Relaxed structures: P4/nmm NdSF(001) on F-43m GaAs(100)

2 cells of NdSF(001) on 2 of GaAs(100), with [1-10] along [001]; the film is strained by +1.6% and +1.6% in the plane and −1.7% along its normal. The learned potential PET-MAD placed the film on the substrate, for up to three pairs of terminations. DFT then relaxed up to 6 Å on each side of the interface, with the rest of the substrate held and the rest of the film rigid, and the same atoms of each slab alone.

The interface (16 As, 12 F, 16 Ga, 12 Nd and 12 S atoms), relaxed in r2SCAN+rVV10:
68
Lattice="3.9949 3.9949 0 -3.9949 3.9949 0 0 0 56" pbc="T T F"
Ga -3.994 3.994 7.364
As -0.006 2.286 7.459
As -0.003 5.702 7.458
Ga 1.994 1.995 8.966
Ga 1.993 5.991 8.965
As -2 3.992 10.414
As 1.999 3.991 10.413
Ga 0 0 11.821
Ga 0 3.995 11.821
As 0 1.998 13.234
As 0 5.992 13.234
Ga -1.998 1.998 14.646
Ga 1.998 1.998 14.646
As -1.998 3.995 16.058
As 1.997 3.995 16.058
Ga 0 0 17.471
Ga 0 3.995 17.471
As 0 1.998 18.883
As 0 5.992 18.883
Ga -1.998 1.998 20.296
Ga 1.998 1.998 20.296
As -1.998 3.995 21.708
As 1.997 3.995 21.708
Ga 0 0.003 23.14
Ga 0 3.998 23.117
As -0.002 2.018 24.544
As -0.002 5.978 24.545
Ga -1.999 2.002 25.98
Ga 1.996 2.002 25.98
As -2.285 4 27.423
As 2.279 4 27.423
Ga -0.003 3.998 27.937
S -0.003 2.131 29.758
S -0.003 5.868 29.758
Nd -2.024 4 30.621
Nd 2.018 4 30.621
F -0.003 0.005 32.124
F -2 2.003 32.169
F 1.995 2.003 32.169
F -0.003 4 32.216
Nd -0.003 2.014 33.722
Nd -0.003 5.987 33.721
S -2 4 34.541
S 1.995 4 34.541
S -0.002 2.002 36.598
S -0.002 5.997 36.598
Nd -2 4 37.415
Nd 1.995 4 37.415
F -0.003 0.005 38.96
F -2 2.003 38.963
F 1.995 2.003 38.963
F -0.003 4 38.96
Nd -0.002 2.003 40.507
Nd -0.002 5.998 40.507
S -2 4 41.325
S 1.995 4 41.325
S -0.002 2.002 43.381
S -0.002 5.997 43.381
Nd -2.001 3.998 44.242
Nd 1.994 3.998 44.242
F 0 0.001 45.858
F -1.995 2.002 45.859
F 2 2.002 45.859
F 0 3.996 45.858
Nd -0.001 2.001 47.497
Nd -0.001 5.996 47.497
S -1.999 4.003 48.412
S 1.996 4.003 48.412

The strained slab of P4/nmm NdSF(001) alone (12 F, 12 Nd and 12 S atoms), relaxed in r2SCAN+rVV10:
36
Lattice="3.9949 3.9949 0 -3.9949 3.9949 0 0 0 32" pbc="T T F"
S -0.003 2.009 6.751
S -0.002 6.004 6.751
Nd -2 4.006 7.66
Nd 1.995 4.006 7.66
F -0.002 0.01 9.213
F -2 2.009 9.213
F 1.995 2.009 9.213
F -0.002 4.005 9.213
Nd -0.003 2.008 10.755
Nd -0.003 6.003 10.755
S -2.001 4.005 11.58
S 1.994 4.005 11.58
S -0.003 2.007 13.636
S -0.003 6.002 13.636
Nd -2 4.005 14.454
Nd 1.995 4.005 14.454
F -0.003 0.009 15.998
F -2 2.008 16.001
F 1.995 2.008 16.001
F -0.003 4.004 15.998
Nd -0.003 2.008 17.545
Nd -0.003 6.002 17.545
S -2.001 4.005 18.363
S 1.994 4.005 18.363
S -0.003 2.007 20.42
S -0.003 6.002 20.42
Nd -2.001 4.003 21.28
Nd 1.994 4.003 21.28
F 0 0.006 22.897
F -1.995 2.006 22.898
F 2 2.006 22.898
F 0 4.001 22.897
Nd -0.002 2.006 24.536
Nd -0.002 6.001 24.536
S -2 4.008 25.451
S 1.995 4.008 25.451

The interface (16 As, 12 F, 16 Ga, 12 Nd and 12 S atoms), relaxed in r2SCAN+rVV10:
68
Lattice="3.9949 3.9949 0 -3.9949 3.9949 0 0 0 57.6" pbc="T T F"
As 0.002 5.972 6.628
Ga -1.498 5.989 8.413
Ga 1.494 5.989 8.42
As -1.999 3.994 9.74
As 1.998 3.991 9.741
Ga 0 0.022 11.173
Ga -0.001 3.974 11.172
As 0 1.998 12.588
As 0 5.992 12.588
Ga -1.998 1.998 14
Ga 1.998 1.998 14
As -1.998 3.995 15.412
As 1.997 3.995 15.412
Ga 0 0 16.825
Ga 0 3.995 16.825
As 0 1.998 18.237
As 0 5.992 18.237
Ga -1.998 1.998 19.65
Ga 1.998 1.998 19.65
As -1.998 3.995 21.062
As 1.997 3.995 21.062
Ga 0 0 22.475
Ga 0 3.995 22.475
As -0.016 1.998 23.897
As 0.031 5.992 23.884
Ga -1.976 5.993 25.256
Ga 1.99 5.993 25.361
As 2.084 3.942 26.741
As -1.911 4.049 26.741
Ga 0.098 0.463 28.104
Ga 0.098 3.534 28.104
As -0.665 1.998 29.739
S -1.653 4.028 32.009
S 2.342 3.961 32.008
Nd 0.359 1.997 32.833
Nd 0.356 5.992 32.948
F -1.631 1.997 34.435
F -3.632 3.993 34.445
F 0.363 3.997 34.445
F -1.623 5.992 34.456
Nd -1.629 3.995 35.984
Nd 2.366 3.995 35.984
S 0.37 1.997 36.808
S 0.37 5.992 36.808
S -1.628 3.995 38.864
S 2.367 3.994 38.864
Nd 0.37 1.997 39.681
Nd 0.37 5.992 39.681
F -1.628 1.997 41.226
F -3.625 3.995 41.229
F 0.37 3.995 41.229
F -1.628 5.992 41.226
Nd -1.628 3.995 42.773
Nd 2.367 3.995 42.773
S 0.37 1.997 43.591
S 0.37 5.992 43.591
S -1.628 3.995 45.648
S 2.367 3.994 45.648
Nd 0.369 1.995 46.508
Nd 0.369 5.99 46.508
F -1.625 1.993 48.124
F -3.62 3.994 48.126
F 0.375 3.994 48.126
F -1.625 5.988 48.124
Nd -1.627 3.993 49.763
Nd 2.368 3.993 49.763
S 0.37 2.001 50.679
S 0.37 5.995 50.679
